Relaxed surfaces of Sr2CuF6 (Cmce)

Miller indices refer to the conventional cell with roughly a = 16.4 Å, b = 5.7 Å, c = 5.7 Å. A slab's termination, or an adsorbate's site, needn't be the most stable one. Unless it was free, the lattice is the bulk crystal's, which may come from another functional.

A (100) slab (4 Cu, 24 F and 8 Sr atoms, net moment 4 μB), relaxed in r2SCAN+rVV10 with the first 12 atoms held:
36
Lattice="5.6843 0 0 0 5.6878 0 0 0 30.4313" pbc="T T F"
Sr 0 0 13.232
Sr 2.842 2.844 13.232
F 3.797 0.954 14.558
F 0.955 1.89 14.558
F 4.729 3.798 14.558
F 1.887 4.734 14.558
Cu 2.842 0 15.873
Cu 0 2.844 15.873
F 3.797 0.954 17.188
F 0.955 1.89 17.188
F 4.729 3.798 17.188
F 1.887 4.734 17.188
Cu 0 0 8.517
Cu 2.842 2.844 8.517
F 4.37 1.312 8.797
F 1.528 1.532 8.797
F 4.157 4.156 8.797
F 1.314 4.376 8.797
Sr 2.842 0 10.339
Sr 0 2.844 10.339
F 1.427 1.406 11.71
F 4.27 1.438 11.71
F 1.415 4.249 11.71
F 4.257 4.282 11.71
Sr 0 0 18.606
Sr 2.842 2.844 18.606
F 1.427 1.374 19.969
F 4.269 1.47 19.969
F 1.415 4.217 19.969
F 4.257 4.314 19.969
Sr 2.842 0 21.497
Sr 0 2.844 21.497
F 4.975 0.709 22.552
F 2.133 2.135 22.552
F 3.551 3.553 22.552
F 0.709 4.979 22.552

A (111) slab (6 Cu, 36 F and 12 Sr atoms, net moment 6 μB), relaxed in r2SCAN+rVV10 with the first 18 atoms held:
54
Lattice="8.0413 0 0 2.0115 8.4166 0 0 0 26.4772" pbc="T T F"
F 4.677 5.22 11.604
F 7.377 5.219 11.607
Cu 2.007 6.496 11.92
Cu 6.027 6.496 11.92
F 4.677 7.773 12.232
F 7.377 7.772 12.235
F 1.98 2.041 12.921
F 6.052 2.054 12.871
F 2.007 4.897 12.917
Sr 4.016 3.451 13.241
Sr 8.036 3.451 13.241
F 2.007 7.45 13.545
F 6.024 4.581 14.199
Sr 2.004 0.164 14.503
Sr 6.025 0.164 14.503
F 4.04 1.574 14.823
F 6.024 7.135 14.827
F 8.009 1.561 14.873
F 2.024 5.618 7.848
F 6.009 5.502 8.248
Cu 2.005 7.283 8.595
F 8.012 0.681 8.734
Cu 6.028 7.225 8.79
F 2.016 3.007 8.94
F 7.985 7.134 8.994
F 4.07 7.182 9.016
F 6.023 3.102 9.122
Sr 8.104 4.378 9.249
F 4.04 0.544 9.293
Sr 3.955 4.362 9.298
F 2.002 5.526 10.34
Sr 1.949 1.168 10.519
Sr 6.098 1.198 10.538
F 8.093 2.618 10.938
F 3.961 2.562 10.979
F 2.004 8.105 11.004
F 8.637 4.359 15.442
F 3.382 4.28 15.461
Cu 2.02 5.514 15.912
Cu 6.006 5.55 15.853
F 3.391 6.797 16.2
F 8.752 6.864 16.205
F 2.017 1.085 16.743
F 5.994 1.155 16.802
F 5.994 3.968 16.895
Sr 3.945 2.514 17.131
Sr 8.091 2.599 17.086
F 6.034 6.552 17.483
F 2.013 3.73 17.777
Sr 3.924 7.753 18.373
Sr 8.12 7.771 18.364
F 8.034 0.86 18.723
F 4.003 0.614 18.843
F 1.997 6.586 19.017
